Relaxed surfaces of Mg5Cd6 (Cmmm)

Miller indices refer to the conventional cell with roughly a = 5.0 Å, b = 30.5 Å, c = 3.1 Å. A slab's termination, or an adsorbate's site, needn't be the most stable one. Unless it was free, the lattice is the bulk crystal's, which may come from another functional.

A (131) slab (24 Cd and 20 Mg atoms), relaxed in r2SCAN:
44
Lattice="5.7382 0 0 -0.1545 16.0156 0 0 0 23.235" pbc="T T F"
Cd 4.57 2.5 7.411
Cd 5.592 8.288 7.378
Cd 0.749 14.003 7.406
Mg 1.83 3.578 7.599
Mg 2.823 9.319 7.587
Mg 4.779 5.381 7.834
Mg 0.026 11.129 7.82
Mg 3.707 15.479 7.836
Cd 0.996 0.716 7.937
Cd 2.875 12.219 7.951
Cd 1.903 6.415 8.057
Cd 4.778 13.342 9.826
Cd 2.892 1.773 9.909
Cd 3.891 7.607 9.893
Mg 0.105 2.855 10.194
Mg 1.062 8.685 10.195
Mg 1.928 14.758 10.369
Mg 3.024 4.666 10.463
Mg 3.978 10.467 10.457
Cd 0.154 5.713 10.729
Cd 1.112 11.571 10.7
Cd 4.791 15.994 10.78
Cd 1.162 1.116 12.535
Cd 2.12 6.973 12.506
Cd 3.066 12.708 12.455
Mg 4.033 2.219 12.778
Mg 4.987 8.021 12.772
Mg 0.191 13.943 12.865
Mg 1.211 4.001 13.04
Mg 2.168 9.832 13.041
Cd 4.121 5.079 13.342
Cd 5.119 10.914 13.326
Cd 3.079 15.359 13.409
Cd 0.371 6.271 15.178
Cd 5.136 0.467 15.284
Cd 1.277 11.97 15.298
Mg 2.247 1.557 15.415
Mg 3.233 7.305 15.401
Mg 4.15 13.223 15.399
Mg 5.189 3.367 15.648
Mg 0.443 9.108 15.636
Cd 3.442 10.187 15.824
Cd 1.37 14.698 15.829
Cd 2.42 4.398 15.857

A (111) slab (24 Cd and 20 Mg atoms), relaxed in r2SCAN:
44
Lattice="5.7382 0 0 -1.9642 15.5653 0 0 0 24.5012" pbc="T T F"
Cd 4.56 2.706 7.431
Mg 1.828 3.865 7.444
Mg 4.76 5.589 7.545
Cd 1.822 6.715 7.652
Cd -1.026 13.888 8.198
Cd 1.019 1.103 8.264
Mg 1.921 15.395 8.347
Cd 3.972 8.261 8.742
Mg 1.132 9.317 8.963
Cd 1.149 12.251 8.952
Mg 4.029 11.14 9.072
Cd 2.909 2.492 10.023
Mg 0.123 3.623 10.133
Mg 3.018 5.418 10.234
Cd 0.114 6.523 10.238
Cd 2.956 13.703 10.697
Mg 0.126 15.16 10.963
Cd 4.982 0.914 11.158
Cd 2.113 8.062 11.606
Mg -0.755 9.164 11.596
Mg 2.123 10.963 11.695
Cd -0.728 12.091 11.811
Cd 1.192 2.332 12.69
Mg 4.078 3.46 12.806
Mg 1.218 5.26 12.905
Cd 4.089 6.361 12.895
Cd 1.219 13.51 13.344
Mg -1.626 14.829 13.538
Cd 3.246 0.72 13.804
Cd 0.349 7.901 14.263
Mg 3.184 9.005 14.267
Mg 0.34 10.8 14.369
Cd 3.293 11.931 14.478
Mg 2.173 3.283 15.429
Cd 5.052 2.173 15.549
Mg 5.07 5.106 15.538
Cd 2.229 6.162 15.759
Cd -0.555 13.32 16.237
Mg 2.316 14.594 16.154
Cd 1.49 0.536 16.303
Cd 4.38 7.708 16.849
Mg 1.442 8.834 16.956
Mg 4.374 10.559 17.058
Cd 1.641 11.718 17.07

A (101) slab (48 Cd and 40 Mg atoms), relaxed in r2SCAN:
88
Lattice="5.7382 0 0 0 31.0163 0 0 0 23.7122" pbc="T T F"
Cd 3.087 1.392 7.209
Cd 3.087 29.624 7.209
Mg 0.131 0 7.324
Cd 0.163 8.57 7.282
Mg 2.953 9.71 7.267
Mg 0.119 11.425 7.295
Mg 0.119 19.591 7.295
Mg 2.953 21.306 7.267
Cd 0.163 22.446 7.282
Cd 3.129 12.623 7.393
Cd 3.129 18.393 7.393
Cd 0.908 2.915 8.237
Cd 0.908 28.102 8.237
Cd 3.772 6.945 8.303
Cd 3.772 24.071 8.303
Mg 3.727 4.053 8.414
Mg 0.871 5.863 8.432
Cd 0.889 14.117 8.357
Cd 0.889 16.899 8.357
Mg 0.871 25.154 8.432
Mg 3.727 26.963 8.414
Mg 3.734 15.508 8.474
Cd 4.737 1.41 9.839
Cd 4.737 29.606 9.839
Cd 1.849 8.549 9.875
Cd 1.849 22.468 9.875
Mg 1.84 0 9.959
Mg 4.68 9.645 9.952
Mg 1.831 11.445 9.99
Cd 4.77 12.575 9.973
Cd 4.77 18.442 9.973
Mg 1.831 19.571 9.99
Mg 4.68 21.371 9.952
Cd 2.719 2.926 11.12
Mg 5.61 4.047 11.051
Mg 2.749 5.856 11.083
Mg 5.589 15.508 11.13
Mg 2.749 25.16 11.083
Mg 5.61 26.969 11.051
Cd 2.719 28.09 11.12
Cd 5.606 6.94 11.177
Cd 2.711 14.107 11.182
Cd 2.711 16.909 11.182
Cd 5.606 24.076 11.177
Cd 0.754 1.401 12.53
Cd 3.598 8.568 12.535
Cd 3.598 22.448 12.535
Cd 0.754 29.615 12.53
Mg 3.614 0 12.582
Mg 0.716 9.652 12.629
Cd 0.746 12.582 12.592
Cd 0.746 18.434 12.592
Mg 0.716 21.364 12.629
Mg 3.593 11.461 12.661
Mg 3.593 19.555 12.661
Cd 4.433 2.934 13.739
Mg 1.634 4.063 13.722
Mg 1.634 26.953 13.722
Cd 4.433 28.083 13.739
Mg 4.523 5.863 13.76
Cd 1.616 6.96 13.837
Mg 1.624 15.508 13.753
Cd 1.616 24.057 13.837
Mg 4.523 25.153 13.76
Cd 4.466 14.098 13.874
Cd 4.466 16.918 13.874
Mg 5.469 0 15.238
Mg 2.594 9.646 15.28
Mg 5.476 11.455 15.298
Mg 5.476 19.561 15.298
Mg 2.594 21.371 15.28
Cd 2.576 1.391 15.355
Cd 5.431 8.563 15.409
Cd 5.431 22.453 15.409
Cd 2.576 29.625 15.355
Cd 2.557 12.594 15.476
Cd 2.557 18.423 15.476
Cd 0.336 2.885 16.319
Cd 0.336 28.131 16.319
Mg 3.346 4.083 16.417
Mg 0.512 5.798 16.445
Cd 3.301 6.938 16.43
Mg 3.334 15.508 16.388
Cd 3.301 24.078 16.43
Mg 0.512 25.219 16.445
Mg 3.346 26.933 16.417
Cd 0.378 14.116 16.504
Cd 0.378 16.9 16.504

A (100) slab (30 Cd and 25 Mg atoms), relaxed in r2SCAN:
55
Lattice="3.2225 0 0 0 30.3711 0 0 0 24.4663" pbc="T T F"
Cd 1.611 3.717 7.14
Cd 1.611 8.999 7.104
Cd 1.611 11.88 7.088
Cd 0 23.022 7.111
Mg 1.611 17.537 7.188
Mg 0 28.617 7.226
Cd 1.611 0.795 7.338
Cd 0 20.093 7.285
Mg 0 14.565 7.405
Mg 0 6.35 7.485
Mg 1.611 25.66 7.494
Mg 0 2.304 9.546
Mg 1.611 21.604 9.505
Mg 0 10.432 9.719
Cd 1.611 13.14 9.736
Cd 1.611 15.985 9.691
Cd 0 27.079 9.726
Cd 1.611 7.79 9.781
Cd 1.611 4.891 9.891
Mg 0 18.622 9.918
Cd 0 24.19 9.872
Mg 1.611 29.67 9.973
Cd 0 0.79 12.078
Mg 0 6.377 12.095
Cd 1.611 20.11 12.059
Mg 1.611 25.695 12.067
Cd 1.611 11.792 12.203
Mg 0 14.533 12.233
Cd 1.611 17.275 12.264
Mg 1.611 3.372 12.399
Cd 1.611 8.957 12.407
Mg 0 22.69 12.371
Cd 0 28.277 12.388
Mg 0 10.444 14.549
Mg 1.611 29.768 14.493
Cd 0 4.877 14.595
Cd 1.611 24.175 14.575
Cd 0 1.988 14.74
Cd 1.611 15.927 14.73
Mg 0 18.635 14.747
Cd 1.611 21.277 14.685
Cd 1.611 13.082 14.775
Mg 0 26.763 14.921
Mg 1.611 7.463 14.961
Mg 1.611 3.407 16.972
Mg 0 22.717 16.982
Mg 0 14.502 17.061
Cd 1.611 28.272 17.128
Mg 0 0.45 17.24
Cd 0 8.974 17.182
Mg 1.611 11.53 17.278
Cd 1.611 25.35 17.326
Cd 0 6.045 17.355
Cd 1.611 17.187 17.378
Cd 1.611 20.068 17.363

A (151) slab (60 Cd and 50 Mg atoms), relaxed in r2SCAN with the first 44 atoms held:
110
Lattice="5.7382 0 0 -2.4277 33.7601 0 0 0 26.7494" pbc="T T F"
Mg 1.059 7.806 11.058
Mg 2.715 24.686 11.058
Cd 0.155 4.789 11.213
Cd 1.81 21.669 11.213
Cd 4.833 12.44 11.599
Cd 0.75 29.32 11.599
Mg 3.928 9.482 11.779
Mg -0.155 26.362 11.779
Cd 1.214 0.076 12.089
Mg 1.964 13.721 12.15
Cd 2.869 16.956 12.089
Mg -2.119 30.601 12.15
Cd 1.059 10.486 12.21
Cd 2.715 27.366 12.21
Mg 4.083 1.08 12.521
Mg 0 17.96 12.521
Cd -0.905 15.002 12.7
Cd 0.75 31.882 12.7
Cd 2.119 5.774 13.087
Cd 3.774 22.654 13.087
Mg 1.214 2.756 13.241
Mg 2.869 19.636 13.241
Mg 4.988 6.753 13.508
Mg 0.905 23.633 13.508
Cd 4.083 3.736 13.662
Cd 0 20.616 13.662
Cd 3.024 11.387 14.049
Cd -1.059 28.267 14.049
Mg 2.119 8.429 14.228
Mg 3.774 25.309 14.228
Cd 1.059 15.903 14.539
Cd 2.715 32.783 14.539
Mg 0.155 12.668 14.6
Mg 1.81 29.548 14.6
Cd 4.988 9.433 14.66
Cd 0.905 26.313 14.66
Mg 2.273 0.028 14.971
Mg 3.928 16.908 14.971
Cd 3.024 13.949 15.15
Cd -1.059 30.829 15.15
Cd 0.309 4.721 15.537
Cd 1.964 21.601 15.537
Mg 5.142 1.703 15.691
Mg 1.059 18.584 15.691
Cd 0.682 18.908 7.335
Cd 4.623 2.155 7.399
Mg -0.223 16.063 7.497
Mg 1.842 3.128 7.718
Cd 2.642 16.832 7.726
Mg 3.606 19.924 7.716
Cd 0.826 0.123 7.864
Cd 1.546 24.667 8.243
Mg 4.811 4.932 8.291
Cd -0.145 7.886 8.262
Mg 0.761 21.681 8.272
Cd 1.918 5.915 8.599
Cd 3.605 22.71 8.604
Mg 2.83 8.909 8.684
Mg -1.222 25.726 8.663
Cd 0.679 13.492 8.909
Cd 2.346 30.251 9.129
Mg 1.657 27.379 9.25
Mg -0.052 10.6 9.253
Cd 2.963 1.055 9.621
Cd -1.214 28.49 9.612
Cd 2.762 11.675 9.69
Mg 3.693 14.715 9.654
Cd -1.17 17.945 9.724
Mg -0.357 31.675 9.673
Mg 1.773 18.984 10.14
Mg 0.125 2.132 10.198
Cd 2.536 32.866 10.156
Cd 0.886 15.989 10.304
Cd 3.891 6.805 10.625
Cd -0.179 23.671 10.604
Mg 3.015 3.801 10.759
Mg -1.06 20.693 10.778
Mg 3.187 5.709 15.99
Mg -0.905 22.576 15.972
Cd 2.31 2.704 16.125
Cd 3.953 19.598 16.145
Cd 2.888 27.281 16.446
Mg 0.338 7.377 16.552
Cd 1.238 10.404 16.594
Mg 2.001 24.286 16.609
Cd -0.794 25.325 17.026
Cd 3.239 8.454 17.128
Mg 4.131 11.594 17.077
Cd -0.751 14.779 17.137
Mg 0.08 28.555 17.095
Cd 1.012 31.595 17.059
Mg 2.117 15.89 17.5
Mg -1.912 32.669 17.496
Cd 1.428 13.019 17.62
Cd 3.095 29.777 17.841
Mg 3.372 0.6 18.066
Mg -0.742 17.544 18.087
Cd 0.169 20.56 18.146
Cd 4.284 3.595 18.15
Cd 0.608 1.623 18.488
Mg 1.391 4.577 18.458
Cd 2.228 18.603 18.506
Mg 3.013 21.588 18.477
Cd -0.363 9.386 18.886
Mg 4.359 6.382 19.031
Mg 0.168 23.346 19.033
Cd 1.131 26.438 19.024
Cd 1.579 7.354 19.35
Mg -1.741 27.206 19.252
Cd 3.092 24.361 19.415
